Relaxed crystal structures

VS2 (R3m), relaxed in r2SCAN+rVV10:
{"group": "R3m", "cell": {"a": 3.177, "c": 18.144}, "sites": [["V", "3a", 0, 0, 0], ["S", "3a", 0, 0, 0.2519], ["S", "3a", 0, 0, 0.415]]}

NbSe2 (R3m), no spin, relaxed in r2SCAN+rVV10:
{"group": "R3m", "cell": {"a": 3.465, "c": 19.291}, "sites": [["Nb", "3a", 0, 0, 0], ["Se", "3a", 0, 0, 0.2472], ["Se", "3a", 0, 0, 0.4198]]}

NbSe2 (R3m), relaxed in r2SCAN+D3:
{"group": "R3m", "cell": {"a": 3.467, "c": 19.258}, "sites": [["Nb", "3a", 0, 0, 0], ["Se", "3a", 0, 0, 0.2469], ["Se", "3a", 0, 0, 0.42]]}

TiS2 (R3m), relaxed in r2SCAN+rVV10:
{"group": "R3m", "cell": {"a": 3.334, "c": 18.142}, "sites": [["Ti", "3a", 0, 0, 0], ["S", "3a", 0, 0, 0.2512], ["S", "3a", 0, 0, 0.4161]]}
